Relaxed crystal structures

KMgCl3 (P4/mbm), relaxed in r2SCAN:
{"group": "P4/mbm", "cell": {"a": 6.905, "c": 5.064}, "sites": [["K", "2c", 0, 0.5, 0.5], ["Mg", "2a", 0, 0, 0], ["Cl", "2b", 0, 0, 0.5], ["Cl", "4g", 0.1999, 0.6999, 0]]}

K2HfCl6 (P21/c), relaxed in r2SCAN:
{"group": "P2_1/n", "cell": {"a": 7.027, "b": 7.595, "c": 9.9, "beta": 91.51}, "sites": [["K", "4e", 0.9748, 0.4237, 0.2477], ["Hf", "2a", 0, 0, 0], ["Cl", "4e", 0.0823, 0.0172, 0.2416], ["Cl", "4e", 0.1775, 0.2739, 0.9602], ["Cl", "4e", 0.2881, 0.8247, 0.9608]]}

KSnCl3 (Pnma), relaxed in r2SCAN:
{"group": "Pnma", "cell": {"a": 8.387, "b": 4.284, "c": 15.916}, "sites": [["K", "4c", 0.41, 0.25, 0.8474], ["Sn", "4c", 0.1236, 0.25, 0.0702], ["Cl", "4c", 0.3126, 0.25, 0.1911], ["Cl", "4c", 0.1853, 0.25, 0.4977], ["Cl", "4c", 0.0251, 0.25, 0.8462]]}

KGeCl3 (P21/m), relaxed in r2SCAN:
{"group": "P2_1/m", "cell": {"a": 5.685, "b": 6.889, "c": 7.74, "beta": 105.95}, "sites": [["K", "2e", 0.3256, 0.25, 0.7019], ["Ge", "2e", 0.079, 0.25, 0.1195], ["Cl", "2e", 0.6681, 0.25, 0.1183], ["Cl", "4f", 0.1892, 0.0023, 0.3294]]}

K2HfCl6 (P321), relaxed in r2SCAN:
{"group": "P321", "cell": {"a": 12.209, "c": 7.055}, "sites": [["K", "3e", 0.3721, 0, 0], ["K", "3f", 0.7086, 0, 0.5], ["Hf", "1a", 0, 0, 0], ["Hf", "2d", "1/3", "2/3", 0.5059], ["Cl", "6g", 0.1077, 0.9182, 0.7991], ["Cl", "6g", 0.405, 0.5506, 0.7086], ["Cl", "6g", 0.2554, 0.7777, 0.304]]}

K2HfCl6 (R-3), relaxed in r2SCAN:
{"group": "R-3", "cell": {"a": 7.218, "c": 17.016}, "sites": [["K", "6c", 0, 0, 0.2537], ["Hf", "3a", 0, 0, 0], ["Cl", "18f", 0.1005, 0.3149, 0.0826]]}
